Relaxed structures from a DFT study of SiF adsorbed on Mo(111)

They can include metastable forms and reference structures, such as a clean host or a free molecule. Learned potentials proposed many of the starting structures, and made any amorphous part.

A slab (FMo84Si), relaxed in rev-vdW-DF2 with the first 42 atoms held:
86
Lattice="11.7814 0 0 -5.8907 10.203 0 0 0 25" pbc="T T F"
Mo 9.257 0.486 6
Mo 1.683 1.943 6
Mo 5.891 3.401 6
Mo -1.683 4.859 6
Mo 2.525 6.316 6
Mo 6.732 7.774 6
Mo -0.841 9.231 6
Mo 6.732 0.972 6.909
Mo -0.841 2.429 6.909
Mo 3.366 3.887 6.909
Mo 7.574 5.344 6.909
Mo 0 6.802 6.909
Mo 4.208 8.26 6.909
Mo -3.366 9.717 6.909
Mo 0 0 7.818
Mo 4.208 1.458 7.818
Mo 8.415 2.915 7.818
Mo 0.842 4.373 7.818
Mo 5.049 5.83 7.818
Mo -2.525 7.288 7.818
Mo 1.683 8.745 7.818
Mo 9.257 0.486 8.727
Mo 1.683 1.943 8.727
Mo 5.891 3.401 8.727
Mo -1.683 4.859 8.727
Mo 2.525 6.316 8.727
Mo 6.732 7.774 8.727
Mo -0.841 9.231 8.727
Mo 6.732 0.972 9.636
Mo -0.841 2.429 9.636
Mo 3.366 3.887 9.636
Mo 7.574 5.344 9.636
Mo 0 6.802 9.636
Mo 4.208 8.26 9.636
Mo -3.366 9.717 9.636
Mo 0 0 10.545
Mo 4.208 1.458 10.545
Mo 8.415 2.915 10.545
Mo 0.842 4.373 10.545
Mo 5.049 5.83 10.545
Mo -2.525 7.288 10.545
Mo 1.683 8.745 10.545
Mo -0.843 9.232 11.446
Mo 9.264 0.486 11.469
Mo 1.68 1.951 11.47
Mo 5.891 3.403 11.469
Mo -1.686 4.853 11.471
Mo 2.526 6.315 11.469
Mo 6.731 7.774 11.469
Mo 6.743 0.981 12.381
Mo -0.843 2.425 12.407
Mo 3.36 3.885 12.404
Mo 7.574 5.338 12.402
Mo 0.006 6.782 12.382
Mo 4.209 8.259 12.404
Mo -3.386 9.718 12.382
Mo 0.018 0 13.305
Mo 4.2 1.468 13.289
Mo 8.4 2.894 13.304
Mo 0.825 4.393 13.307
Mo 5.045 5.829 13.288
Mo -2.535 7.279 13.287
Mo 1.689 8.742 13.286
Mo -0.845 9.228 14.075
Mo 9.264 0.477 14.296
Mo 1.678 1.955 14.298
Mo 5.884 3.398 14.297
Mo -1.698 4.852 14.299
Mo 2.519 6.317 14.302
Mo 6.728 7.778 14.298
Mo -0.848 2.426 15.031
Mo 3.348 3.911 15.03
Mo 7.555 5.321 15.024
Mo 4.228 8.256 15.028
Mo 6.704 0.934 15.069
Mo -0.023 6.84 15.072
Mo -3.33 9.711 15.069
Mo 5.044 5.83 15.743
Mo -0.002 0.004 15.765
Mo 4.195 1.464 15.763
Mo 8.407 2.908 15.762
Mo 0.821 4.371 15.764
Mo -2.54 7.28 15.767
Mo 1.681 8.743 15.766
Si -0.845 9.229 16.64
F -0.866 9.232 18.285

A slab (FMo84Si), relaxed in rev-vdW-DF2 with the first 42 atoms held:
86
Lattice="11.7814 0 0 -5.8907 10.203 0 0 0 25" pbc="T T F"
Mo 9.257 0.486 6
Mo 1.683 1.943 6
Mo 5.891 3.401 6
Mo -1.683 4.859 6
Mo 2.525 6.316 6
Mo 6.732 7.774 6
Mo -0.841 9.231 6
Mo 6.732 0.972 6.909
Mo -0.841 2.429 6.909
Mo 3.366 3.887 6.909
Mo 7.574 5.344 6.909
Mo 0 6.802 6.909
Mo 4.208 8.26 6.909
Mo -3.366 9.717 6.909
Mo 0 0 7.818
Mo 4.208 1.458 7.818
Mo 8.415 2.915 7.818
Mo 0.842 4.373 7.818
Mo 5.049 5.83 7.818
Mo -2.525 7.288 7.818
Mo 1.683 8.745 7.818
Mo 9.257 0.486 8.727
Mo 1.683 1.943 8.727
Mo 5.891 3.401 8.727
Mo -1.683 4.859 8.727
Mo 2.525 6.316 8.727
Mo 6.732 7.774 8.727
Mo -0.841 9.231 8.727
Mo 6.732 0.972 9.636
Mo -0.841 2.429 9.636
Mo 3.366 3.887 9.636
Mo 7.574 5.344 9.636
Mo 0 6.802 9.636
Mo 4.208 8.26 9.636
Mo -3.366 9.717 9.636
Mo 0 0 10.545
Mo 4.208 1.458 10.545
Mo 8.415 2.915 10.545
Mo 0.842 4.373 10.545
Mo 5.049 5.83 10.545
Mo -2.525 7.288 10.545
Mo 1.683 8.745 10.545
Mo 1.679 1.942 11.44
Mo 9.251 0.487 11.469
Mo 5.895 3.402 11.469
Mo -1.682 4.864 11.471
Mo 2.526 6.317 11.47
Mo 6.732 7.768 11.469
Mo -0.84 9.232 11.47
Mo 6.733 0.971 12.407
Mo -0.855 2.427 12.388
Mo 3.37 3.887 12.392
Mo 7.572 5.341 12.406
Mo -0.004 6.799 12.406
Mo 4.205 8.25 12.395
Mo -3.363 9.701 12.389
Mo 4.207 1.459 13.282
Mo 8.427 2.915 13.3
Mo 0.841 4.376 13.282
Mo 5.036 5.821 13.305
Mo -2.535 7.304 13.299
Mo 1.683 8.743 13.294
Mo 5.873 10.186 13.274
Mo 1.669 1.925 14.104
Mo 9.268 0.482 14.29
Mo 5.901 3.389 14.292
Mo -1.68 4.873 14.297
Mo 2.505 6.309 14.298
Mo 6.714 7.783 14.288
Mo -0.838 9.242 14.296
Mo 6.75 0.972 15.033
Mo -0.825 2.423 15.044
Mo 7.571 5.346 15.024
Mo -0.014 6.824 15.034
Mo 4.203 8.254 15.027
Mo -3.382 9.734 15.045
Mo 3.368 3.883 15.055
Mo 1.684 8.745 15.745
Mo 4.164 1.454 15.779
Mo 8.421 2.928 15.755
Mo 0.83 4.333 15.775
Mo 5.051 5.841 15.763
Mo -2.535 7.299 15.754
Mo 5.848 10.163 15.819
Si 1.735 2.011 16.618
F 0.815 0.947 17.707

A slab (FMo84Si), relaxed in rev-vdW-DF2 with the first 42 atoms held:
86
Lattice="11.7814 0 0 -5.8907 10.203 0 0 0 25" pbc="T T F"
Mo 9.257 0.486 6
Mo 1.683 1.943 6
Mo 5.891 3.401 6
Mo -1.683 4.859 6
Mo 2.525 6.316 6
Mo 6.732 7.774 6
Mo -0.841 9.231 6
Mo 6.732 0.972 6.909
Mo -0.841 2.429 6.909
Mo 3.366 3.887 6.909
Mo 7.574 5.344 6.909
Mo 0 6.802 6.909
Mo 4.208 8.26 6.909
Mo -3.366 9.717 6.909
Mo 0 0 7.818
Mo 4.208 1.458 7.818
Mo 8.415 2.915 7.818
Mo 0.842 4.373 7.818
Mo 5.049 5.83 7.818
Mo -2.525 7.288 7.818
Mo 1.683 8.745 7.818
Mo 9.257 0.486 8.727
Mo 1.683 1.943 8.727
Mo 5.891 3.401 8.727
Mo -1.683 4.859 8.727
Mo 2.525 6.316 8.727
Mo 6.732 7.774 8.727
Mo -0.841 9.231 8.727
Mo 6.732 0.972 9.636
Mo -0.841 2.429 9.636
Mo 3.366 3.887 9.636
Mo 7.574 5.344 9.636
Mo 0 6.802 9.636
Mo 4.208 8.26 9.636
Mo -3.366 9.717 9.636
Mo 0 0 10.545
Mo 4.208 1.458 10.545
Mo 8.415 2.915 10.545
Mo 0.842 4.373 10.545
Mo 5.049 5.83 10.545
Mo -2.525 7.288 10.545
Mo 1.683 8.745 10.545
Mo 6.736 7.781 11.427
Mo 9.255 0.492 11.477
Mo 1.686 1.947 11.473
Mo 5.894 3.391 11.468
Mo -1.684 4.858 11.474
Mo 2.516 6.317 11.467
Mo -0.835 9.23 11.472
Mo 6.731 0.969 12.409
Mo -0.847 2.427 12.408
Mo 3.369 3.881 12.398
Mo 7.573 5.329 12.389
Mo 0.004 6.803 12.408
Mo 4.194 8.255 12.388
Mo -3.363 9.715 12.392
Mo 5.042 5.824 13.228
Mo 11.77 0.003 13.289
Mo 4.197 1.449 13.303
Mo 8.4 2.94 13.314
Mo 0.843 4.373 13.294
Mo -2.524 7.281 13.288
Mo 1.707 8.742 13.313
Mo 6.7 7.734 14.059
Mo 9.254 0.5 14.295
Mo 1.668 1.933 14.284
Mo 5.874 3.438 14.285
Mo -1.682 4.867 14.297
Mo 2.56 6.316 14.281
Mo -0.834 9.221 14.289
Mo 6.725 0.978 15.026
Mo -0.856 2.449 15.033
Mo 3.376 3.897 15.011
Mo 0.025 6.798 15.03
Mo 7.521 5.381 15.087
Mo 4.245 8.218 15.086
Mo -3.38 9.697 15.054
Mo 0.843 4.369 15.739
Mo 4.201 1.459 15.752
Mo 8.396 2.913 15.762
Mo -2.542 7.292 15.772
Mo 1.675 8.749 15.764
Mo 5.879 10.186 15.767
Mo 5.006 5.797 15.999
Si 6.752 7.8 16.548
F 4.668 5.422 17.826
